RuBi2O6 (C2/m)

The starting structure is a guess, made by putting other elements into another crystal's structure, and relaxing or resizing it with learned potentials.

Method
The geometry is from r2SCAN (VASP, 520 eV cutoff) under symmetry constraints. Single-point runs followed with mTASK (VASP). Values from PBEsol (VASP) and the machine-learned potential SevenNet-0 follow a separate relaxation.

Computing times, on virtual CPUs of a shared Intel Xeon server
Method | k-points | One run
r2SCAN (VASP) | 8×4×8 | not given
r2SCAN (GPAW) | 8×4×8 | 38 min on 8 CPUs
PBEsol (VASP) | 8×4×8 | not given
mTASK (VASP) | 8×4×8 | not given
SevenNet-0 | n/a | under 1 s on 1 CPU
PBEsol+DMFT (w2dynamics) | 10×4×10 | not given
One run is the wall time to compute the 18-atom cell from scratch, at fixed geometry with those k-points, plus any analysis of its bands, orbitals and charges, which differs between methods. DMFT's k-points and times are for primitive cells, which can have fewer atoms, and one run covers its bands and all the iterations of its loop.

mTASK is a more strongly nonlocal form of the meta-GGA TASK, made for the gaps of low-dimensional materials. The density of states is a broadened average over interpolated bands, and can be 20% or more from the value at the Fermi level itself.

Structure
data_RuBi2O6
_symmetry_space_group_name_H-M 'C2/m'
_symmetry_Int_Tables_number 12
_cell_length_a 15.92
_cell_length_b 3.785
_cell_length_c 8.056
_cell_angle_alpha 90
_cell_angle_beta 102.02
_cell_angle_gamma 90
loop_
_atom_site_label
_atom_site_fract_x
_atom_site_fract_y
_atom_site_fract_z
O1 0.004 0 0.7032
O2 0.2315 0 0.3643
O3 0.7459 0 0.1182
O4 0.3899 0 0.1626
O5 0.5787 0 0.1723
O6 0.4223 0 0.4848
Ru1 0.4976 0 0.2953
Bi1 0.1618 0 0.0704
Bi2 0.1772 0 0.6066

Properties
Method | Formation energy (eV/atom) | Volume per atom (Å³) | Bulk modulus (GPa) | Density of states within 0.4 eV of E_F (states/eV per atom)
r2SCAN | −1.199 | 13.19 | n/a | 0.29
PBEsol | −1.191 | 13.08 | n/a | 0.34
SevenNet-0 | −1.102 | 13.92 | 80 | n/a
mTASK | n/a | n/a | n/a | 0.24

It has no band gap in r2SCAN, and the states at the Fermi level are mainly Ru d and O p. Dynamical mean-field theory (PBEsol+DMFT in w2dynamics; U = 4.8 eV and J = 0.62 eV on Ru d; a static U of 8 eV on O p) describes the paramagnet at 600 K. Such results depend on U and J, and some true Mott insulators stay metals. The paramagnet is a Fermi liquid. It has a mass enhancement of 1.2 and no large unscreened d moment.

Stability
At 0 K, SevenNet-0 finds it unstable, with imaginary vibration in a supercell of 36 atoms (down to 62i cm⁻¹).